Relaxed structures from a DFT study of an adlayer of acac on Co/Si-terminated CoSi(100)

They can include metastable forms and reference structures, such as a clean host or a free molecule. Learned potentials proposed many of the starting structures, and made any amorphous part.

A slab (C20Co64H28O8Si64), relaxed in rev-vdW-DF2 with the first 64 atoms held:
184
Lattice="12.4992 0 0 0 12.4992 0 0 0 27.5" pbc="T T F"
Co 0 2.219 6
Co 6.25 2.219 6
Co 3.125 5.344 6
Co 9.374 5.344 6
Co 0 8.469 6
Co 6.25 8.469 6
Co 3.125 11.594 6
Co 9.374 11.594 6
Si 0.983 0 6.055
Si 7.232 0 6.055
Si 4.107 3.125 6.055
Si 10.357 3.125 6.055
Si 0.983 6.25 6.055
Si 7.232 6.25 6.055
Si 4.107 9.374 6.055
Si 10.357 9.374 6.055
Si 4.687 0.58 6.874
Si 10.937 0.58 6.874
Co 2.468 1.562 6.929
Co 8.718 1.562 6.929
Si 1.562 3.704 6.874
Si 7.812 3.704 6.874
Co 5.593 4.687 6.929
Co 11.842 4.687 6.929
Si 4.687 6.829 6.874
Si 10.937 6.829 6.874
Co 2.468 7.812 6.929
Co 8.718 7.812 6.929
Si 1.562 9.954 6.874
Si 7.812 9.954 6.874
Co 5.593 10.937 6.929
Co 11.842 10.937 6.929
Co 4.687 2.468 8.21
Co 10.937 2.468 8.21
Co 1.562 5.593 8.21
Co 7.812 5.593 8.21
Co 4.687 8.718 8.21
Co 10.937 8.718 8.21
Co 1.562 11.842 8.21
Co 7.812 11.842 8.21
Si 0.58 1.562 8.264
Si 6.829 1.562 8.264
Si 3.704 4.687 8.264
Si 9.954 4.687 8.264
Si 0.58 7.812 8.264
Si 6.829 7.812 8.264
Si 3.704 10.937 8.264
Si 9.954 10.937 8.264
Co 5.344 0 9.138
Co 11.594 0 9.138
Si 3.125 0.983 9.084
Si 9.374 0.983 9.084
Co 2.219 3.125 9.138
Co 8.469 3.125 9.138
Si 0 4.107 9.084
Si 6.25 4.107 9.084
Co 5.344 6.25 9.138
Co 11.594 6.25 9.138
Si 3.125 7.232 9.084
Si 9.374 7.232 9.084
Co 2.219 9.374 9.138
Co 8.469 9.374 9.138
Si 0 10.357 9.084
Si 6.25 10.357 9.084
Si 0.987 0.002 10.443
Co 0.003 2.22 10.405
Co 6.264 2.215 10.425
Co 3.138 5.357 10.429
Co 9.391 5.358 10.418
Co 0.018 8.466 10.429
Co 6.248 8.46 10.437
Co 3.145 11.595 10.397
Co 9.397 11.608 10.422
Si 4.109 3.134 10.486
Si 10.345 3.131 10.484
Si 0.981 6.245 10.517
Si 7.233 6.25 10.492
Si 4.107 9.333 10.542
Si 10.362 9.367 10.504
Si 7.241 12.495 10.486
Si 4.714 0.58 11.268
Si 10.944 0.559 11.312
Co 2.486 1.56 11.301
Si 1.572 3.67 11.312
Si 7.822 3.686 11.318
Co 5.596 4.645 11.305
Co 11.843 4.648 11.312
Si 4.699 6.823 11.306
Si 10.947 6.815 11.299
Co 8.732 7.796 11.348
Si 1.575 9.936 11.292
Si 7.852 9.934 11.313
Co 11.844 10.93 11.326
Co 8.722 1.552 11.38
Co 2.492 7.779 11.409
Co 5.617 10.861 11.36
Co 1.599 11.882 12.516
Co 4.717 2.517 12.617
Co 10.937 2.461 12.567
Co 1.566 5.482 12.601
Co 7.839 5.574 12.567
Co 10.983 8.713 12.625
Co 7.869 11.862 12.564
Si 0.559 1.579 12.671
Si 3.69 10.967 12.688
Si 6.837 1.563 12.803
Si 6.886 7.782 12.846
Co 4.72 8.687 12.83
Si 3.692 4.6 12.907
Si 9.953 4.657 12.872
Si 0.616 7.792 12.871
Si 10.001 10.95 12.854
Co 5.35 6.168 13.339
Co 5.324 12.473 13.325
Si 3.237 0.877 13.398
Co 11.619 6.175 13.357
Si 0.116 10.299 13.428
Co 8.407 3.046 13.541
Si 3.193 6.995 13.54
Co 8.525 9.296 13.471
Co 2.239 9.39 13.472
Si 6.43 10.331 13.505
Co 11.712 12.446 13.495
Si 9.557 0.886 13.623
Co 2.162 2.899 13.618
Si 12.479 4.011 13.605
Si 6.309 4.066 13.556
Si 9.465 7.117 13.577
C 4.813 9.191 14.927
O 5.634 10.373 15.018
O 2.746 7.207 15.191
C 3.399 9.531 15.219
O 12.39 0.427 15.283
O 9.147 1.009 15.29
C 8.097 1.94 15.252
O 0.029 3.649 15.301
O 9.18 6.958 15.316
H 6.66 0.331 15.426
C 1.399 3.356 15.422
O 6.255 4.26 15.401
C 2.387 8.551 15.365
O 8.569 9.732 15.379
C 1.824 1.96 15.451
H 11.803 6.187 15.519
C 8.443 3.327 15.6
H 6.535 8.073 15.609
H 3.237 10.518 15.668
H 5.966 1.938 15.818
H 4.991 7.163 15.773
C 5.464 8.153 15.841
C 0.881 0.892 15.877
C 6.865 1.314 15.88
H 2.76 1.86 16.017
H 9.435 3.474 16.041
C 7.412 4.217 16.008
H 1.957 5.364 15.981
H 0.329 8.268 15.951
C 10.132 7.318 16.183
H 3.21 4.141 16.319
C 2.126 4.332 16.308
C 1.247 8.735 16.326
C 11.17 6.283 16.443
C 9.269 9.652 16.423
H 1.048 9.803 16.493
H 10.735 5.286 16.59
H 7.395 6.176 16.845
C 10.144 8.56 16.76
H 7.108 1.132 16.943
H 5.372 8.507 16.887
H 9.569 11.725 16.852
C 7.547 5.137 17.172
H 2.154 12.32 17.234
C 1.177 0.335 17.251
H 1.739 4.229 17.341
H 11.844 6.535 17.271
H 1.505 8.265 17.294
C 9.185 10.826 17.363
H 0.395 12.126 17.548
H 10.856 8.733 17.568
H 8.125 11.027 17.583
H 8.521 5.042 17.664
H 6.748 4.901 17.896
H 1.257 1.144 17.994
H 9.732 10.658 18.3

A slab (C20Co64H28O8Si64), relaxed in rev-vdW-DF2 with the first 64 atoms held:
184
Lattice="12.4992 0 0 0 12.4992 0 0 0 27.5" pbc="T T F"
Co 0 2.219 6
Co 6.25 2.219 6
Co 3.125 5.344 6
Co 9.374 5.344 6
Co 0 8.469 6
Co 6.25 8.469 6
Co 3.125 11.594 6
Co 9.374 11.594 6
Si 0.983 0 6.055
Si 7.232 0 6.055
Si 4.107 3.125 6.055
Si 10.357 3.125 6.055
Si 0.983 6.25 6.055
Si 7.232 6.25 6.055
Si 4.107 9.374 6.055
Si 10.357 9.374 6.055
Si 4.687 0.58 6.874
Si 10.937 0.58 6.874
Co 2.468 1.562 6.929
Co 8.718 1.562 6.929
Si 1.562 3.704 6.874
Si 7.812 3.704 6.874
Co 5.593 4.687 6.929
Co 11.842 4.687 6.929
Si 4.687 6.829 6.874
Si 10.937 6.829 6.874
Co 2.468 7.812 6.929
Co 8.718 7.812 6.929
Si 1.562 9.954 6.874
Si 7.812 9.954 6.874
Co 5.593 10.937 6.929
Co 11.842 10.937 6.929
Co 4.687 2.468 8.21
Co 10.937 2.468 8.21
Co 1.562 5.593 8.21
Co 7.812 5.593 8.21
Co 4.687 8.718 8.21
Co 10.937 8.718 8.21
Co 1.562 11.842 8.21
Co 7.812 11.842 8.21
Si 0.58 1.562 8.264
Si 6.829 1.562 8.264
Si 3.704 4.687 8.264
Si 9.954 4.687 8.264
Si 0.58 7.812 8.264
Si 6.829 7.812 8.264
Si 3.704 10.937 8.264
Si 9.954 10.937 8.264
Co 5.344 0 9.138
Co 11.594 0 9.138
Si 3.125 0.983 9.084
Si 9.374 0.983 9.084
Co 2.219 3.125 9.138
Co 8.469 3.125 9.138
Si 0 4.107 9.084
Si 6.25 4.107 9.084
Co 5.344 6.25 9.138
Co 11.594 6.25 9.138
Si 3.125 7.232 9.084
Si 9.374 7.232 9.084
Co 2.219 9.374 9.138
Co 8.469 9.374 9.138
Si 0 10.357 9.084
Si 6.25 10.357 9.084
Co 0.005 2.221 10.413
Co 6.27 2.221 10.419
Co 3.14 5.361 10.422
Co 9.387 5.356 10.418
Co 0.013 8.458 10.422
Co 6.244 8.457 10.432
Co 3.143 11.604 10.401
Co 9.399 11.614 10.418
Si 0.987 0.012 10.456
Si 7.241 0.005 10.482
Si 4.105 3.127 10.495
Si 10.348 3.124 10.509
Si 0.978 6.249 10.503
Si 7.233 6.247 10.499
Si 4.101 9.334 10.542
Si 10.356 9.357 10.498
Si 4.712 0.579 11.261
Si 10.951 0.568 11.3
Si 1.568 3.672 11.315
Si 7.824 3.694 11.323
Co 5.598 4.649 11.298
Co 11.84 4.643 11.312
Si 4.697 6.827 11.304
Si 10.937 6.811 11.3
Co 8.733 7.789 11.347
Si 1.57 9.936 11.289
Si 7.845 9.928 11.307
Co 5.609 10.85 11.348
Co 11.845 10.898 11.289
Co 2.493 1.547 11.355
Co 8.737 1.561 11.388
Co 2.49 7.785 11.394
Co 1.593 11.866 12.507
Co 7.866 11.855 12.542
Co 4.726 2.495 12.608
Co 10.969 2.47 12.626
Co 1.575 5.534 12.57
Co 7.849 5.577 12.584
Co 10.987 8.716 12.621
Si 0.584 1.563 12.748
Si 3.687 11.005 12.705
Si 6.849 1.578 12.795
Si 6.885 7.781 12.843
Co 4.712 8.685 12.826
Si 9.987 10.938 12.836
Si 3.709 4.616 12.885
Si 9.967 4.661 12.898
Si 0.62 7.812 12.866
Co 5.349 6.174 13.337
Co 11.621 6.194 13.342
Co 5.395 12.46 13.273
Si 0.109 10.319 13.422
Co 11.656 12.425 13.382
Co 2.17 2.985 13.525
Si 3.187 6.996 13.538
Co 8.52 9.293 13.453
Co 2.242 9.389 13.475
Si 6.415 10.328 13.499
Si 3.326 0.875 13.565
Si 9.56 0.875 13.623
Co 8.4 3.058 13.552
Si 0.06 4.053 13.589
Si 6.294 4.067 13.554
Si 9.482 7.14 13.625
C 4.807 9.165 14.934
O 5.639 10.332 15.023
H 0.268 0.286 15.248
O 2.822 0.812 15.208
C 1.824 1.798 15.197
C 8.075 1.936 15.242
O 2.729 7.184 15.194
C 3.395 9.512 15.227
O 9.135 1.011 15.29
O 8.481 9.802 15.325
H 6.656 0.305 15.387
O 6.209 4.237 15.4
O 9.162 6.982 15.363
C 2.374 8.537 15.363
O 0.12 4.197 15.467
C 2.255 3.143 15.58
C 8.401 3.323 15.614
H 6.524 8.028 15.6
H 3.23 10.507 15.659
C 0.55 1.218 15.787
C 6.836 1.293 15.843
H 5.928 1.899 15.758
H 12.196 1.903 15.794
H 4.979 7.12 15.753
C 5.453 8.109 15.834
H 3.258 3.227 16.012
C 1.29 4.079 16.031
C 7.351 4.188 16.03
H 11.657 6.192 16.045
H 0.315 8.233 15.959
H 9.382 3.478 16.076
C 9.957 7.408 16.347
C 1.226 8.733 16.317
C 9.042 9.738 16.448
H 1.011 9.803 16.447
H 1.928 5.951 16.749
H 0.786 0.91 16.822
C 10.928 6.401 16.849
H 7.052 1.116 16.913
H 7.447 6.135 16.88
H 5.361 8.45 16.885
C 9.885 8.664 16.888
H 9.171 11.819 16.915
H 10.438 5.438 17.052
C 1.595 4.984 17.171
C 7.448 5.085 17.216
H 1.49 8.308 17.304
C 8.792 10.894 17.38
H 7.704 11.023 17.49
H 11.467 6.748 17.74
H 2.401 4.582 17.797
H 6.551 4.943 17.839
H 8.346 4.892 17.813
H 0.697 5.162 17.775
H 10.481 8.848 17.783
H 9.249 10.748 18.367

A slab (C20Co64H28O8Si64), relaxed in rev-vdW-DF2 with the first 64 atoms held:
184
Lattice="12.4992 0 0 0 12.4992 0 0 0 27.5" pbc="T T F"
Co 0 2.219 6
Co 6.25 2.219 6
Co 3.125 5.344 6
Co 9.374 5.344 6
Co 0 8.469 6
Co 6.25 8.469 6
Co 3.125 11.594 6
Co 9.374 11.594 6
Si 0.983 0 6.055
Si 7.232 0 6.055
Si 4.107 3.125 6.055
Si 10.357 3.125 6.055
Si 0.983 6.25 6.055
Si 7.232 6.25 6.055
Si 4.107 9.374 6.055
Si 10.357 9.374 6.055
Si 4.687 0.58 6.874
Si 10.937 0.58 6.874
Co 2.468 1.562 6.929
Co 8.718 1.562 6.929
Si 1.562 3.704 6.874
Si 7.812 3.704 6.874
Co 5.593 4.687 6.929
Co 11.842 4.687 6.929
Si 4.687 6.829 6.874
Si 10.937 6.829 6.874
Co 2.468 7.812 6.929
Co 8.718 7.812 6.929
Si 1.562 9.954 6.874
Si 7.812 9.954 6.874
Co 5.593 10.937 6.929
Co 11.842 10.937 6.929
Co 4.687 2.468 8.21
Co 10.937 2.468 8.21
Co 1.562 5.593 8.21
Co 7.812 5.593 8.21
Co 4.687 8.718 8.21
Co 10.937 8.718 8.21
Co 1.562 11.842 8.21
Co 7.812 11.842 8.21
Si 0.58 1.562 8.264
Si 6.829 1.562 8.264
Si 3.704 4.687 8.264
Si 9.954 4.687 8.264
Si 0.58 7.812 8.264
Si 6.829 7.812 8.264
Si 3.704 10.937 8.264
Si 9.954 10.937 8.264
Co 5.344 0 9.138
Co 11.594 0 9.138
Si 3.125 0.983 9.084
Si 9.374 0.983 9.084
Co 2.219 3.125 9.138
Co 8.469 3.125 9.138
Si 0 4.107 9.084
Si 6.25 4.107 9.084
Co 5.344 6.25 9.138
Co 11.594 6.25 9.138
Si 3.125 7.232 9.084
Si 9.374 7.232 9.084
Co 2.219 9.374 9.138
Co 8.469 9.374 9.138
Si 0 10.357 9.084
Si 6.25 10.357 9.084
Co 0.005 2.221 10.413
Co 6.27 2.221 10.419
Co 3.14 5.361 10.422
Co 9.387 5.356 10.418
Co 0.013 8.458 10.422
Co 6.244 8.457 10.432
Co 3.144 11.604 10.4
Co 9.399 11.614 10.418
Si 0.987 0.013 10.456
Si 7.241 0.004 10.482
Si 4.105 3.127 10.495
Si 10.348 3.124 10.508
Si 0.978 6.249 10.503
Si 7.233 6.247 10.499
Si 4.101 9.334 10.542
Si 10.356 9.357 10.498
Si 4.712 0.579 11.261
Si 10.951 0.568 11.3
Si 1.568 3.672 11.316
Si 7.824 3.693 11.323
Co 5.598 4.649 11.298
Co 11.84 4.643 11.312
Si 4.696 6.827 11.305
Si 10.937 6.811 11.299
Co 8.733 7.789 11.347
Si 1.569 9.936 11.289
Si 7.846 9.928 11.307
Co 5.609 10.85 11.348
Co 11.844 10.898 11.289
Co 2.493 1.547 11.355
Co 8.737 1.56 11.388
Co 2.49 7.785 11.395
Co 1.593 11.866 12.506
Co 7.867 11.855 12.542
Co 4.727 2.495 12.609
Co 10.969 2.469 12.625
Co 1.575 5.533 12.57
Co 7.849 5.577 12.584
Co 10.987 8.716 12.621
Si 0.584 1.563 12.748
Si 3.687 11.005 12.704
Si 6.849 1.578 12.795
Si 6.885 7.781 12.843
Co 4.712 8.685 12.826
Si 9.987 10.938 12.837
Si 3.709 4.616 12.886
Si 9.967 4.66 12.896
Si 0.62 7.812 12.866
Co 5.349 6.174 13.338
Co 11.621 6.194 13.341
Co 5.395 12.46 13.273
Si 0.109 10.319 13.421
Co 11.656 12.424 13.382
Co 2.17 2.986 13.527
Si 3.186 6.997 13.54
Co 8.52 9.293 13.454
Co 2.242 9.39 13.474
Si 6.415 10.328 13.499
Si 3.327 0.876 13.565
Si 9.56 0.874 13.623
Co 8.401 3.057 13.551
Si 0.059 4.052 13.589
Si 6.294 4.067 13.555
Si 9.482 7.139 13.623
C 4.808 9.166 14.934
O 5.64 10.332 15.023
H 0.265 0.28 15.244
O 2.819 0.81 15.207
C 1.819 1.795 15.195
C 8.076 1.936 15.242
O 2.726 7.188 15.195
C 3.396 9.514 15.225
O 9.136 1.01 15.29
O 8.482 9.799 15.326
H 6.656 0.307 15.388
O 6.212 4.239 15.401
O 9.163 6.981 15.361
C 2.374 8.541 15.363
O 0.112 4.188 15.462
C 2.249 3.138 15.587
C 8.404 3.323 15.614
H 6.523 8.027 15.6
H 3.232 10.51 15.656
C 0.546 1.213 15.783
C 6.838 1.295 15.844
H 5.93 1.901 15.761
H 12.191 1.896 15.79
H 4.976 7.122 15.756
C 5.452 8.11 15.835
H 3.25 3.221 16.021
C 1.284 4.076 16.027
C 7.356 4.191 16.029
H 11.666 6.201 16.024
H 0.315 8.244 15.962
H 9.386 3.478 16.074
C 9.962 7.407 16.342
C 1.228 8.742 16.317
C 9.043 9.733 16.449
H 1.015 9.813 16.443
H 1.809 5.986 16.75
H 0.782 0.904 16.819
C 10.94 6.401 16.834
H 7.055 1.117 16.914
H 7.434 6.139 16.878
H 5.362 8.452 16.885
C 9.889 8.661 16.886
H 9.167 11.815 16.919
H 10.455 5.433 17.032
C 1.577 4.99 17.165
C 7.456 5.089 17.213
H 1.491 8.321 17.306
C 8.791 10.888 17.383
H 7.703 11.014 17.494
H 2.44 4.643 17.745
H 11.482 6.745 17.724
H 6.569 4.934 17.848
H 8.364 4.909 17.799
H 0.696 5.082 17.815
H 10.487 8.844 17.78
H 9.249 10.741 18.369

A slab (C20Co64H28O8Si64), relaxed in rev-vdW-DF2 with the first 64 atoms held:
184
Lattice="12.4992 0 0 0 12.4992 0 0 0 27.5" pbc="T T F"
Co 0 2.219 6
Co 6.25 2.219 6
Co 3.125 5.344 6
Co 9.374 5.344 6
Co 0 8.469 6
Co 6.25 8.469 6
Co 3.125 11.594 6
Co 9.374 11.594 6
Si 0.983 0 6.055
Si 7.232 0 6.055
Si 4.107 3.125 6.055
Si 10.357 3.125 6.055
Si 0.983 6.25 6.055
Si 7.232 6.25 6.055
Si 4.107 9.374 6.055
Si 10.357 9.374 6.055
Si 4.687 0.58 6.874
Si 10.937 0.58 6.874
Co 2.468 1.562 6.929
Co 8.718 1.562 6.929
Si 1.562 3.704 6.874
Si 7.812 3.704 6.874
Co 5.593 4.687 6.929
Co 11.842 4.687 6.929
Si 4.687 6.829 6.874
Si 10.937 6.829 6.874
Co 2.468 7.812 6.929
Co 8.718 7.812 6.929
Si 1.562 9.954 6.874
Si 7.812 9.954 6.874
Co 5.593 10.937 6.929
Co 11.842 10.937 6.929
Co 4.687 2.468 8.21
Co 10.937 2.468 8.21
Co 1.562 5.593 8.21
Co 7.812 5.593 8.21
Co 4.687 8.718 8.21
Co 10.937 8.718 8.21
Co 1.562 11.842 8.21
Co 7.812 11.842 8.21
Si 0.58 1.562 8.264
Si 6.829 1.562 8.264
Si 3.704 4.687 8.264
Si 9.954 4.687 8.264
Si 0.58 7.812 8.264
Si 6.829 7.812 8.264
Si 3.704 10.937 8.264
Si 9.954 10.937 8.264
Co 5.344 0 9.138
Co 11.594 0 9.138
Si 3.125 0.983 9.084
Si 9.374 0.983 9.084
Co 2.219 3.125 9.138
Co 8.469 3.125 9.138
Si 0 4.107 9.084
Si 6.25 4.107 9.084
Co 5.344 6.25 9.138
Co 11.594 6.25 9.138
Si 3.125 7.232 9.084
Si 9.374 7.232 9.084
Co 2.219 9.374 9.138
Co 8.469 9.374 9.138
Si 0 10.357 9.084
Si 6.25 10.357 9.084
Si 0.987 0.002 10.443
Co 0.003 2.22 10.405
Co 6.264 2.215 10.425
Co 3.138 5.357 10.429
Co 9.391 5.358 10.418
Co 0.018 8.466 10.429
Co 6.248 8.46 10.437
Co 3.145 11.595 10.397
Co 9.397 11.608 10.422
Si 4.109 3.133 10.486
Si 10.345 3.131 10.484
Si 0.981 6.245 10.517
Si 7.232 6.25 10.492
Si 4.106 9.333 10.542
Si 10.362 9.367 10.504
Si 7.241 12.495 10.486
Si 4.713 0.58 11.268
Si 10.944 0.559 11.312
Co 2.486 1.56 11.301
Si 1.572 3.67 11.312
Si 7.822 3.686 11.318
Co 5.596 4.645 11.305
Co 11.843 4.647 11.312
Si 4.699 6.823 11.306
Si 10.946 6.815 11.299
Co 8.732 7.796 11.348
Si 1.575 9.936 11.292
Si 7.852 9.934 11.313
Co 11.844 10.93 11.326
Co 8.721 1.552 11.381
Co 2.492 7.779 11.409
Co 5.617 10.861 11.36
Co 1.599 11.882 12.516
Co 4.717 2.517 12.617
Co 10.937 2.461 12.567
Co 1.566 5.482 12.601
Co 7.839 5.574 12.567
Co 10.983 8.713 12.625
Co 7.869 11.862 12.564
Si 0.558 1.579 12.671
Si 3.69 10.966 12.688
Si 6.836 1.563 12.803
Si 6.886 7.782 12.846
Co 4.719 8.687 12.83
Si 3.692 4.6 12.907
Si 9.953 4.657 12.872
Si 0.616 7.792 12.871
Si 10.001 10.95 12.854
Co 5.35 6.168 13.339
Co 5.324 12.473 13.324
Si 3.237 0.878 13.398
Co 11.619 6.175 13.356
Si 0.116 10.299 13.429
Co 8.407 3.046 13.541
Si 3.193 6.995 13.539
Co 8.525 9.295 13.471
Co 2.239 9.39 13.472
Si 6.429 10.331 13.505
Co 11.711 12.446 13.495
Si 9.557 0.886 13.623
Co 2.162 2.9 13.619
Si 12.478 4.012 13.604
Si 6.309 4.066 13.556
Si 9.466 7.118 13.579
C 4.811 9.19 14.927
O 5.633 10.371 15.018
O 2.745 7.206 15.19
C 3.398 9.53 15.22
O 12.39 0.428 15.282
O 9.147 1.009 15.29
C 8.097 1.94 15.252
O 0.027 3.65 15.3
O 9.181 6.955 15.318
H 6.661 0.329 15.426
C 1.397 3.357 15.422
O 6.254 4.259 15.401
C 2.385 8.55 15.365
O 8.566 9.73 15.378
C 1.823 1.961 15.453
H 11.796 6.174 15.541
C 8.443 3.327 15.6
H 6.534 8.07 15.608
H 3.235 10.517 15.669
H 5.966 1.935 15.817
H 4.989 7.161 15.773
C 5.462 8.151 15.841
C 0.883 0.891 15.876
C 6.865 1.313 15.88
H 2.76 1.863 16.018
H 9.434 3.474 16.041
C 7.411 4.215 16.009
H 1.953 5.365 15.981
H 0.328 8.262 15.95
C 10.127 7.316 16.191
H 3.207 4.143 16.32
C 2.123 4.334 16.309
C 1.245 8.731 16.326
C 9.261 9.65 16.425
C 11.162 6.281 16.462
H 1.043 9.799 16.493
H 10.722 5.287 16.616
H 7.397 6.174 16.848
C 10.135 8.559 16.766
H 7.108 1.131 16.943
H 5.371 8.506 16.887
H 9.565 11.722 16.86
C 1.184 0.327 17.247
C 7.543 5.133 17.175
H 2.163 12.318 17.225
H 1.735 4.23 17.341
H 11.833 6.537 17.291
H 1.505 8.262 17.294
C 9.171 10.824 17.366
H 0.405 12.113 17.54
H 10.843 8.732 17.579
H 8.11 11.029 17.573
H 8.515 5.034 17.672
H 6.74 4.901 17.895
H 1.259 1.132 17.994
H 9.707 10.654 18.308

A slab (C25Co64H35O10Si64), relaxed in rev-vdW-DF2 with the first 64 atoms held:
198
Lattice="12.4992 0 0 0 12.4992 0 0 0 27.5" pbc="T T F"
Co 0 2.219 6
Co 6.25 2.219 6
Co 3.125 5.344 6
Co 9.374 5.344 6
Co 0 8.469 6
Co 6.25 8.469 6
Co 3.125 11.594 6
Co 9.374 11.594 6
Si 0.983 0 6.055
Si 7.232 0 6.055
Si 4.107 3.125 6.055
Si 10.357 3.125 6.055
Si 0.983 6.25 6.055
Si 7.232 6.25 6.055
Si 4.107 9.374 6.055
Si 10.357 9.374 6.055
Si 4.687 0.58 6.874
Si 10.937 0.58 6.874
Co 2.468 1.562 6.929
Co 8.718 1.562 6.929
Si 1.562 3.704 6.874
Si 7.812 3.704 6.874
Co 5.593 4.687 6.929
Co 11.842 4.687 6.929
Si 4.687 6.829 6.874
Si 10.937 6.829 6.874
Co 2.468 7.812 6.929
Co 8.718 7.812 6.929
Si 1.562 9.954 6.874
Si 7.812 9.954 6.874
Co 5.593 10.937 6.929
Co 11.842 10.937 6.929
Co 4.687 2.468 8.21
Co 10.937 2.468 8.21
Co 1.562 5.593 8.21
Co 7.812 5.593 8.21
Co 4.687 8.718 8.21
Co 10.937 8.718 8.21
Co 1.562 11.842 8.21
Co 7.812 11.842 8.21
Si 0.58 1.562 8.264
Si 6.829 1.562 8.264
Si 3.704 4.687 8.264
Si 9.954 4.687 8.264
Si 0.58 7.812 8.264
Si 6.829 7.812 8.264
Si 3.704 10.937 8.264
Si 9.954 10.937 8.264
Co 5.344 0 9.138
Co 11.594 0 9.138
Si 3.125 0.983 9.084
Si 9.374 0.983 9.084
Co 2.219 3.125 9.138
Co 8.469 3.125 9.138
Si 0 4.107 9.084
Si 6.25 4.107 9.084
Co 5.344 6.25 9.138
Co 11.594 6.25 9.138
Si 3.125 7.232 9.084
Si 9.374 7.232 9.084
Co 2.219 9.374 9.138
Co 8.469 9.374 9.138
Si 0 10.357 9.084
Si 6.25 10.357 9.084
Co 0.01 2.213 10.421
Co 6.269 2.219 10.418
Co 3.138 5.355 10.425
Co 9.391 5.351 10.418
Co 0.017 8.473 10.424
Co 6.245 8.457 10.434
Co 3.135 11.603 10.407
Co 9.401 11.611 10.421
Si 0.988 0.016 10.465
Si 7.236 0.001 10.478
Si 4.107 3.118 10.489
Si 10.352 3.116 10.494
Si 0.976 6.248 10.49
Si 7.238 6.246 10.497
Si 4.103 9.338 10.543
Si 10.36 9.363 10.495
Si 10.972 0.548 11.333
Si 4.692 0.583 11.274
Co 2.491 1.547 11.335
Si 1.566 3.659 11.325
Si 7.831 3.691 11.32
Co 5.612 4.643 11.288
Co 11.844 4.628 11.322
Si 4.704 6.827 11.299
Si 10.936 6.811 11.291
Co 8.735 7.791 11.345
Si 1.586 9.949 11.285
Si 7.839 9.923 11.307
Co 11.85 10.919 11.319
Co 8.729 1.552 11.373
Co 2.496 7.782 11.375
Co 5.605 10.858 11.354
Co 7.857 11.85 12.542
Co 1.584 11.891 12.548
Co 10.96 2.441 12.589
Co 4.731 2.498 12.611
Co 1.562 5.549 12.555
Co 7.854 5.581 12.587
Co 10.982 8.715 12.619
Si 3.678 11.022 12.709
Si 0.589 1.534 12.812
Si 6.845 1.576 12.793
Si 3.716 4.644 12.778
Si 0.623 7.799 12.846
Si 6.884 7.773 12.838
Co 4.712 8.672 12.825
Si 9.968 10.909 12.806
Si 9.968 4.659 12.878
Co 5.35 6.163 13.336
Co 11.622 6.197 13.315
Co 5.362 12.478 13.29
Co 2.258 9.359 13.445
Si 0.144 10.251 13.403
Co 2.26 2.996 13.476
Co 8.422 3.046 13.537
Si 3.175 6.978 13.537
Co 8.507 9.279 13.463
Si 6.397 10.336 13.504
Co 11.648 12.301 13.545
Si 9.514 0.845 13.575
Si 0.083 4.057 13.617
Si 6.314 4.061 13.552
Si 9.493 7.14 13.634
Si 3.254 0.907 13.65
H 11.627 1.931 14.815
C 4.799 9.137 14.925
O 5.621 10.315 15.032
C 8.089 1.919 15.222
O 2.713 7.15 15.191
C 3.382 9.472 15.204
O 9.118 0.965 15.251
O 2.602 3.517 15.29
O 8.473 9.762 15.339
H 6.638 0.324 15.387
O 2.961 0.457 15.364
O 12.376 4.146 15.401
O 6.273 4.245 15.403
O 9.274 6.948 15.389
C 2.365 8.499 15.354
O 11.768 12.153 15.528
C 8.452 3.295 15.603
H 6.521 8.018 15.606
H 3.192 10.476 15.589
H 4.983 7.092 15.727
C 6.849 1.307 15.845
H 5.959 1.938 15.781
C 5.446 8.085 15.826
C 11.963 1.921 15.853
H 0.298 8.215 15.915
C 7.426 4.184 16.017
H 9.439 3.428 16.059
H 11.783 6.197 16.173
C 12.342 3.16 16.292
C 1.208 8.704 16.291
C 11.983 0.603 16.351
C 3.171 3.368 16.401
C 10.052 7.42 16.364
C 9.086 9.735 16.436
H 0.995 9.776 16.42
C 3.439 0.837 16.535
H 9.155 11.828 16.848
H 7.082 1.122 16.911
H 4.486 4.951 16.922
H 2.787 5.435 16.852
H 7.459 6.138 16.875
C 11.015 6.434 16.931
H 5.334 8.411 16.88
C 9.967 8.691 16.869
H 4.673 11.63 16.904
C 3.561 2.129 16.999
H 10.508 5.481 17.141
C 3.461 4.632 17.175
C 7.551 5.088 17.197
H 1.452 8.262 17.276
C 8.837 10.902 17.356
C 3.872 12.195 17.412
H 7.752 10.989 17.523
H 3.035 11.495 17.563
C 0.205 3.547 17.695
H 0.673 4.537 17.709
H 8.499 4.947 17.728
C 12.268 0.224 17.778
H 11.51 6.804 17.838
H 10.57 8.903 17.753
H 6.717 4.881 17.887
H 12.143 11.641 17.905
H 0.804 0.499 18.041
H 4.001 2.222 17.994
H 0.896 2.815 18.137
H 11.803 3.573 18.33
H 3.408 4.476 18.263
H 9.35 10.798 18.321
H 4.228 0.043 18.389
H 11.6 0.758 18.471
